Relaxed crystal structures

BaNi2In9 (P6/mmm), relaxed in r2SCAN+rVV10:
{"group": "P6/mmm", "cell": {"a": 8.693, "c": 4.329}, "sites": [["Ba", "1a", 0, 0, 0], ["Ni", "2c", "1/3", "2/3", 0], ["In", "3f", 0.5, 0, 0], ["In", "6m", 0.2089, 0.4178, 0.5]]}

CsIr2In9 (P6/mmm), relaxed in r2SCAN+rVV10:
{"group": "P6/mmm", "cell": {"a": 8.957, "c": 4.304}, "sites": [["Cs", "1a", 0, 0, 0], ["Ir", "2c", "1/3", "2/3", 0], ["In", "3f", 0.5, 0, 0], ["In", "6m", 0.2087, 0.4174, 0.5]]}

CsCu2In9 (P6/mmm), relaxed in r2SCAN+rVV10:
{"group": "P6/mmm", "cell": {"a": 8.947, "c": 4.413}, "sites": [["Cs", "1a", 0, 0, 0], ["Cu", "2c", "1/3", "2/3", 0], ["In", "3f", 0.5, 0, 0], ["In", "6m", 0.2098, 0.4196, 0.5]]}

TlIn9Sn2 (P6/mmm), relaxed in r2SCAN+rVV10:
{"group": "P6/mmm", "cell": {"a": 10.686, "c": 3.217}, "sites": [["Tl", "1a", 0, 0, 0], ["In", "3f", 0.5, 0, 0], ["In", "6m", 0.1717, 0.3434, 0.5], ["Sn", "2c", "1/3", "2/3", 0]]}

RbCu2In9 (P6/mmm), relaxed in r2SCAN+rVV10:
{"group": "P6/mmm", "cell": {"a": 8.902, "c": 4.387}, "sites": [["Rb", "1a", 0, 0, 0], ["Cu", "2c", "1/3", "2/3", 0], ["In", "3f", 0.5, 0, 0], ["In", "6m", 0.2078, 0.4156, 0.5]]}

CsPd2In9 (P6/mmm), relaxed in r2SCAN+rVV10:
{"group": "P6/mmm", "cell": {"a": 8.995, "c": 4.411}, "sites": [["Cs", "1a", 0, 0, 0], ["Pd", "2c", "1/3", "2/3", 0], ["In", "3f", 0.5, 0, 0], ["In", "6m", 0.2087, 0.4174, 0.5]]}

KNi2In9 (P6/mmm), relaxed in r2SCAN+rVV10:
{"group": "P6/mmm", "cell": {"a": 8.7, "c": 4.298}, "sites": [["K", "1a", 0, 0, 0], ["Ni", "2c", "1/3", "2/3", 0], ["In", "3f", 0.5, 0, 0], ["In", "6m", 0.2085, 0.417, 0.5]]}

BaCo2In9 (P6/mmm), relaxed in r2SCAN+rVV10:
{"group": "P6/mmm", "cell": {"a": 8.65, "c": 4.275}, "sites": [["Ba", "1a", 0, 0, 0], ["Co", "2c", "1/3", "2/3", 0], ["In", "3f", 0.5, 0, 0], ["In", "6m", 0.21, 0.42, 0.5]]}

BaIr2In9 (P6/mmm), relaxed in r2SCAN+rVV10:
{"group": "P6/mmm", "cell": {"a": 8.884, "c": 4.293}, "sites": [["Ba", "1a", 0, 0, 0], ["Ir", "2c", "1/3", "2/3", 0], ["In", "3f", 0.5, 0, 0], ["In", "6m", 0.2069, 0.4138, 0.5]]}

NaCo2In9 (P6/mmm), relaxed in r2SCAN+rVV10:
{"group": "P6/mmm", "cell": {"a": 8.699, "c": 4.146}, "sites": [["Na", "1a", 0, 0, 0], ["Co", "2c", "1/3", "2/3", 0], ["In", "3f", 0.5, 0, 0], ["In", "6m", 0.207, 0.414, 0.5]]}

KCo2In9 (P6/mmm), relaxed in r2SCAN+rVV10:
{"group": "P6/mmm", "cell": {"a": 8.708, "c": 4.197}, "sites": [["K", "1a", 0, 0, 0], ["Co", "2c", "1/3", "2/3", 0], ["In", "3f", 0.5, 0, 0], ["In", "6m", 0.2091, 0.4182, 0.5]]}
